Relaxed structures from a DFT study of these cases:
- a Si dangling bond (backed by three O) with added Br near the interface of SiO2 on Si(001)
- a Si dangling bond (backed by three O) near the interface of SiO2 on Si(001)

They can include metastable forms and reference structures, such as a clean host or a free molecule. Learned potentials proposed many of the starting structures, and made any amorphous part.

A periodic cell (BrH5O86Si166), relaxed in r2SCAN:
258
Lattice="12.1738 0 0 0 12.1738 0 -0.3008 0.1299 29.8115" pbc="T T T"
O 0.969 8.321 0.003
O 5.978 6.069 0.102
Si 9.366 11.248 0.11
O 3.814 1.388 0.208
Si 2.465 8.942 0.401
Si 2.264 0.922 0.541
O 10.424 10.086 0.476
Si 4.489 5.55 0.639
Si 11.732 7.673 0.637
Si 7.121 10.565 0.628
Si 5.294 1.92 0.693
Si 11.914 3.908 0.729
Si 7.465 6.615 0.674
Si 9.565 3.282 0.888
O 9.886 0.302 1.011
Si 2.33 10.979 1.677
Si 3.524 7.338 1.825
Si 6.119 0.079 1.922
Si 1.121 2.435 1.949
Si 7.209 8.589 1.932
Si 10.913 9.431 1.923
Si 8.419 4.963 2.034
Si 12.108 5.865 1.986
Si 4.828 3.734 2.069
Si 9.667 1.394 2.216
Si 4.178 11.561 3.145
Si 5.33 8.011 3.241
Si 0.52 10.418 3.162
Si 2.925 3.142 3.315
Si 1.77 6.641 3.261
Si 9.045 9.095 3.33
Si 7.809 0.691 3.431
Si 11.586 1.785 3.449
Si 6.648 4.285 3.41
Si 10.252 5.555 3.387
Si 1.129 8.551 4.543
Si 3.55 1.222 4.561
Si 5.997 6.181 4.642
Si 4.756 9.806 4.629
Si 10.88 3.68 4.695
Si 2.37 4.919 4.724
Si 8.446 10.965 4.668
Si -0.043 12.111 4.721
Si 7.209 2.483 4.788
Si 9.656 7.345 4.759
Si 1.783 0.613 6.018
Si 5.335 1.838 6.021
Si 0.525 4.309 6.047
Si 4.206 5.533 6.04
Si 11.526 7.975 6.019
Si 2.933 9.16 5.973
Si 6.598 10.373 6.011
Si 10.265 11.561 6.046
Si 9.068 3.076 6.079
Si 7.804 6.74 6.059
Si 9.672 1.233 7.399
Si 1.146 2.459 7.369
Si 4.779 3.681 7.383
Si 8.431 4.907 7.413
Si -0.07 6.139 7.392
Si 3.57 7.359 7.379
Si 7.208 8.565 7.409
Si 10.882 9.76 7.418
Si 2.36 10.97 7.383
Si 5.988 12.2 7.38
Si 7.824 0.645 8.735
Si 11.497 1.863 8.745
Si 2.959 3.084 8.741
Si 10.272 5.527 8.749
Si 1.755 6.732 8.749
Si 4.175 11.579 8.749
Si 6.602 4.279 8.759
Si 5.391 7.946 8.769
Si 9.044 9.151 8.773
Si 0.532 10.4 8.759
Si -0.075 0.06 10.12
Si 3.564 1.252 10.094
Si 7.234 2.467 10.116
Si 10.899 3.699 10.108
Si 2.375 4.906 10.114
Si 5.989 6.101 10.134
Si 9.637 7.31 10.136
Si 1.125 8.555 10.094
Si 4.788 9.773 10.12
Si 8.437 11.005 10.102
Si 5.393 1.854 11.449
Si 2.95 9.145 11.445
Si 1.747 0.669 11.484
Si 9.063 3.112 11.469
Si 0.568 4.287 11.474
Si 4.172 5.505 11.523
Si 7.816 6.687 11.512
Si 11.478 7.934 11.458
Si 6.614 10.405 11.466
Si 10.257 11.637 11.461
Si 6 0.06 12.833
Si 9.677 1.31 12.829
Si -0.033 6.113 12.813
Si 7.191 8.558 12.794
Si 10.829 9.774 12.769
Si 2.334 10.969 12.771
Si 1.186 2.493 12.892
Si 4.81 3.648 12.852
Si 8.448 4.873 12.924
Si 3.533 7.357 12.858
Si 8.993 9.206 14.13
Si 0.497 10.331 14.088
Si 4.144 11.561 14.133
Si 7.828 0.759 14.176
Si 11.496 1.919 14.215
Si 10.357 5.527 14.194
Si 5.376 7.987 14.17
Si 3.049 3.027 14.287
Si 6.583 4.23 14.286
Si 1.735 6.711 14.255
Si 8.37 11.074 15.449
Si -0.104 12.163 15.409
Si 5.98 6.169 15.49
Si 9.727 7.415 15.453
Si 3.594 1.116 15.621
Si 10.93 3.731 15.646
Si 2.505 4.906 15.605
Si 1.049 8.561 15.567
Si 4.774 9.791 15.556
Si 7.156 2.405 15.772
Si 7.943 6.602 16.655
Si 10.284 11.453 16.728
Si 1.772 0.129 16.788
Si 2.828 9.373 16.826
Si 6.439 10.933 16.789
Si 8.904 3.574 16.907
Si 0.683 4.361 16.942
Si 11.257 8.478 16.912
Si 5.531 1.05 17.01
Si 4.306 5.59 17.014
O 8.308 5.085 17.157
O 10.74 9.977 17.274
O 2.326 10.852 17.313
O 0.405 5.82 17.611
H 4.789 4.362 17.716
H 10.044 0.175 17.891
O 7.829 7.643 17.907
O 1.243 0.824 18.162
O 1.037 3.406 18.222
O 3.06 8.438 18.163
O 6.876 10.175 18.195
O 9.27 3.133 18.443
O 11.362 7.875 18.43
Si 4.126 7.306 18.66
Si 7.01 8.683 18.822
Si 11.748 6.38 18.881
Si 1.569 2.126 19.045
O 5.518 8.091 18.975
O 10.413 5.498 19.054
Si 4.575 1.337 19.207
O 3.182 2.204 19.245
Si 9.684 4.176 19.625
O 4.229 12.005 19.795
O 3.717 6.656 20.098
O 5.596 2.079 20.223
O 0.493 6.384 20.193
O 7.826 8.803 20.209
O 8.392 4.66 20.436
O 0.777 2 20.451
O 10.747 3.427 20.547
Br 1.429 10.756 20.626
O 6.049 5.714 20.818
O 10.59 0.865 21.124
O 8 1.459 21.069
O 8.72 11.133 21.108
Si 3.481 11.397 21.104
Si 11.531 2.195 21.199
Si 4.665 6.353 21.384
Si 6.557 2.016 21.523
Si 7.258 4.929 21.532
Si 8.137 9.683 21.528
Si 9.112 0.427 21.635
Si 0.587 6.872 21.729
H 1.928 8.653 21.658
O 4.24 10.115 21.698
O 11.377 7.649 22.048
O 6.731 3.508 22.116
O 1.884 7.774 22.055
O 3.371 0.366 22.229
O 5.061 7.699 22.183
O 3.979 5.242 22.338
O 6.748 9.803 22.338
O 9.234 9.018 22.489
Si 5.259 9.239 22.597
O 5.888 1.065 22.667
O 11.768 2.611 22.744
O 0.718 5.556 22.656
O 7.779 5.831 22.775
Si 4.365 1.142 23.241
O 3.919 2.683 23.183
O 9.973 4.552 23.214
Si 10.425 8.223 23.209
O 9.026 0.503 23.252
Si 3.874 4.232 23.594
Si 10.988 3.477 23.87
Si 8.964 5.641 23.86
O 9.766 7.024 24.085
Si 1.056 5.244 24.201
O 11.301 9.145 24.22
O 4.989 9.418 24.192
O 2.453 4.468 24.315
O 11.292 0.221 24.46
Si 9.834 0.904 24.583
O 4.258 0.443 24.702
O 5.047 4.506 24.684
O 10.062 2.493 24.753
O -0.101 4.26 24.78
O 1.109 6.624 25.026
O 1.699 11.993 24.954
O 4.807 7.042 25.13
O 8.398 5.119 25.272
Si 5.438 8.494 25.451
O 7.065 8.479 25.599
Si 0.221 12.15 25.602
Si 11.183 9.37 25.83
Si 3.084 12.265 25.765
O 9.046 0.405 25.879
Si 4.949 5.613 25.863
O 9.588 9.421 26.087
O -0.237 10.741 26.298
Si 1.112 7.354 26.466
O 2.263 8.495 26.479
O 0.314 1.31 26.561
O 11.864 8.125 26.631
Si 8.075 9.25 26.615
O 2.909 1.38 26.739
Si 7.753 5.066 26.744
O 3.298 10.985 26.721
O 3.679 5.248 26.773
O 6.284 5.739 26.754
O 7.447 10.731 26.824
O 4.818 8.963 26.876
O 7.458 3.541 27.174
Si 3.316 9.456 27.243
Si 8.269 12.077 27.18
Si 1.554 1.92 27.457
O 1.753 3.54 27.613
O 1.381 6.196 27.588
O 7.266 1.025 27.749
Si 2.477 4.999 27.813
O 8.735 5.856 27.769
O 8.177 8.454 28.015
Si 7.284 2.506 28.395
O 9.323 11.723 28.355
Si 8.742 7.139 28.793
O 3.01 9.361 28.831
O 1.264 1.206 28.885
H -0.158 4.28 29.133
O 5.89 2.605 29.233
H 6.032 10.478 29.197
O 8.559 2.788 29.343
O 3.157 5.15 29.279
O 10.271 7.413 29.324

A periodic cell (BrH5O86Si166), relaxed in HSE06:
258
Lattice="12.1738 0 0 0 12.1738 0 -0.3008 0.1299 29.8115" pbc="T T T"
O 0.966 8.325 0.036
O 5.982 6.079 0.132
Si 9.373 11.26 0.134
O 3.82 1.376 0.25
Si 2.462 8.947 0.416
O 10.434 10.11 0.512
Si 2.269 0.921 0.571
Si 4.492 5.557 0.65
Si 5.3 1.913 0.718
Si 7.467 6.622 0.698
Si 11.727 7.68 0.66
Si 7.131 10.569 0.656
Si 11.912 3.911 0.767
Si 9.565 3.293 0.925
O 9.873 0.325 1.024
Si 2.332 10.978 1.701
Si 3.524 7.342 1.837
Si 6.122 0.077 1.949
Si 10.915 9.437 1.948
Si 1.122 2.435 1.974
Si 12.105 5.872 2.01
Si 7.211 8.594 1.956
Si 4.829 3.738 2.078
Si 8.42 4.974 2.062
Si 9.664 1.401 2.24
Si 0.525 10.417 3.184
Si 4.18 11.559 3.163
Si 2.928 3.146 3.328
Si 1.772 6.645 3.275
Si 5.328 8.014 3.254
Si 6.645 4.288 3.425
Si 10.253 5.561 3.409
Si 9.046 9.097 3.351
Si 7.81 0.692 3.454
Si 11.587 1.783 3.466
Si 3.551 1.224 4.57
Si 1.133 8.551 4.558
Si 4.756 9.806 4.644
Si 10.881 3.681 4.704
Si 2.372 4.922 4.734
Si 5.995 6.184 4.652
Si 8.447 10.965 4.685
Si -0.043 12.111 4.737
Si 7.207 2.487 4.801
Si 9.658 7.349 4.778
Si 1.785 0.615 6.025
Si 5.333 1.839 6.028
Si 4.207 5.536 6.048
Si 11.529 7.977 6.03
Si 2.934 9.161 5.984
Si 6.598 10.373 6.022
Si 9.068 3.079 6.086
Si 0.525 4.311 6.053
Si 7.802 6.742 6.068
Si 10.265 11.561 6.058
Si 9.672 1.236 7.402
Si 1.146 2.461 7.371
Si 4.779 3.682 7.385
Si 8.431 4.909 7.416
Si -0.069 6.14 7.396
Si 3.571 7.36 7.385
Si 7.207 8.566 7.415
Si 10.882 9.761 7.426
Si 2.36 10.973 7.386
Si 5.988 12.201 7.383
Si 7.824 0.647 8.734
Si 11.496 1.866 8.743
Si 2.958 3.086 8.74
Si 10.272 5.529 8.748
Si 1.755 6.733 8.749
Si 4.174 11.581 8.749
Si 6.602 4.28 8.758
Si 5.391 7.947 8.771
Si 9.044 9.151 8.774
Si 0.532 10.403 8.76
Si -0.076 0.064 10.115
Si 3.562 1.254 10.09
Si 7.233 2.468 10.111
Si 10.898 3.7 10.102
Si 2.374 4.906 10.109
Si 5.988 6.1 10.13
Si 9.637 7.31 10.132
Si 1.124 8.557 10.089
Si 4.788 9.775 10.115
Si 8.437 11.007 10.097
Si 5.392 1.856 11.44
Si 11.477 7.935 11.448
Si 2.949 9.147 11.434
Si 1.745 0.672 11.475
Si 9.062 3.113 11.459
Si 0.567 4.286 11.465
Si 4.171 5.504 11.514
Si 7.816 6.684 11.503
Si 6.614 10.408 11.456
Si 10.257 11.64 11.452
Si 6.001 0.063 12.82
Si 9.676 1.312 12.818
Si 4.807 3.648 12.841
Si -0.035 6.113 12.798
Si 3.531 7.357 12.842
Si 7.191 8.559 12.775
Si 10.829 9.776 12.753
Si 2.331 10.97 12.755
Si 1.185 2.494 12.883
Si 8.446 4.87 12.912
Si 5.375 7.988 14.146
Si 8.991 9.21 14.106
Si 0.497 10.33 14.07
Si 4.142 11.564 14.11
Si 7.827 0.763 14.161
Si 11.494 1.919 14.202
Si 10.357 5.524 14.175
Si 1.734 6.711 14.234
Si 3.046 3.029 14.274
Si 6.579 4.228 14.271
Si 9.724 7.417 15.421
Si 8.371 11.076 15.425
Si -0.105 12.16 15.39
Si 5.978 6.171 15.465
Si 1.051 8.559 15.544
Si 4.772 9.795 15.523
Si 3.592 1.113 15.6
Si 10.928 3.732 15.629
Si 2.501 4.912 15.586
Si 7.149 2.404 15.756
Si 7.941 6.608 16.625
Si 10.286 11.443 16.705
Si 1.774 0.12 16.765
Si 2.834 9.369 16.798
Si 6.436 10.934 16.755
Si 8.897 3.581 16.884
Si 0.684 4.355 16.925
Si 11.257 8.468 16.879
Si 5.524 1.043 16.99
Si 4.307 5.59 16.986
O 8.306 5.091 17.117
O 10.743 9.966 17.237
O 2.332 10.845 17.282
O 0.402 5.8 17.615
H 4.789 4.358 17.679
H 10.047 0.155 17.874
O 7.831 7.652 17.871
O 1.251 0.81 18.142
O 3.078 8.431 18.127
O 1.055 3.383 18.182
O 6.864 10.172 18.156
O 9.248 3.145 18.422
O 11.353 7.862 18.392
Si 4.138 7.301 18.634
Si 7.013 8.687 18.789
Si 11.735 6.376 18.866
O 5.529 8.081 18.947
Si 1.572 2.112 19.023
O 10.403 5.495 19.043
Si 4.572 1.317 19.201
O 3.183 2.186 19.234
Si 9.673 4.175 19.608
O 4.224 11.995 19.805
O 3.734 6.649 20.071
O 5.605 2.048 20.209
O 0.464 6.397 20.186
O 7.83 8.821 20.172
O 0.764 1.996 20.42
O 8.395 4.659 20.437
O 10.734 3.41 20.516
Br 1.429 10.768 20.64
O 6.062 5.724 20.82
O 10.585 0.86 21.123
O 7.995 1.439 21.089
O 8.725 11.126 21.12
Si 3.48 11.398 21.119
Si 11.523 2.19 21.177
Si 4.669 6.351 21.366
Si 6.55 2.002 21.518
Si 7.258 4.92 21.53
Si 8.131 9.675 21.509
Si 9.115 0.417 21.648
H 1.88 8.684 21.646
Si 0.571 6.885 21.718
O 4.233 10.119 21.719
O 1.86 7.797 22.024
O 6.72 3.499 22.09
O 11.364 7.654 22.054
O 3.37 0.368 22.24
O 5.038 7.694 22.177
O 3.984 5.232 22.309
O 6.739 9.782 22.309
O 9.215 8.997 22.47
O 0.72 5.574 22.645
Si 5.254 9.229 22.596
O 5.877 1.071 22.673
O 11.764 2.617 22.717
O 7.773 5.796 22.789
O 3.914 2.687 23.19
O 9.979 4.552 23.221
Si 10.402 8.219 23.207
O 9.044 0.492 23.264
Si 4.358 1.148 23.251
Si 3.877 4.24 23.576
Si 10.998 3.475 23.856
Si 8.962 5.628 23.87
O 9.745 7.02 24.078
Si 1.061 5.254 24.185
O 11.266 9.144 24.223
O 5.009 9.404 24.193
O 2.46 4.489 24.294
O 11.303 0.228 24.483
Si 9.845 0.905 24.594
O 4.249 0.456 24.714
O 10.078 2.493 24.743
O 5.047 4.525 24.663
O -0.083 4.254 24.756
O 1.112 6.624 25.02
O 1.699 11.998 24.974
O 4.807 7.047 25.162
O 8.416 5.11 25.29
Si 5.44 8.498 25.469
O 7.062 8.492 25.635
Si 0.225 12.145 25.625
Si 11.178 9.361 25.834
Si 3.083 12.27 25.781
O 9.059 0.418 25.895
Si 4.952 5.605 25.863
O 9.591 9.408 26.117
O -0.237 10.729 26.298
Si 1.12 7.348 26.461
O 2.264 8.493 26.49
O 0.321 1.291 26.598
O 11.872 8.117 26.621
Si 8.078 9.257 26.644
O 6.289 5.722 26.745
O 3.289 10.987 26.732
O 2.911 1.377 26.762
Si 7.761 5.066 26.758
O 3.692 5.211 26.772
O 7.466 10.744 26.845
O 4.809 8.979 26.883
O 7.47 3.548 27.206
Si 8.289 12.089 27.199
Si 3.307 9.461 27.254
Si 1.56 1.914 27.484
O 1.758 3.534 27.638
O 1.399 6.186 27.574
O 7.292 1.037 27.77
Si 2.49 4.991 27.816
O 8.727 5.872 27.782
O 8.174 8.464 28.044
Si 7.295 2.513 28.424
O 9.332 11.729 28.379
Si 8.74 7.147 28.813
O 2.996 9.368 28.841
O 1.278 1.209 28.915
H -0.165 4.277 29.169
H 6.041 10.484 29.228
O 5.9 2.588 29.259
O 3.171 5.168 29.277
O 8.558 2.813 29.378
O 10.264 7.419 29.352
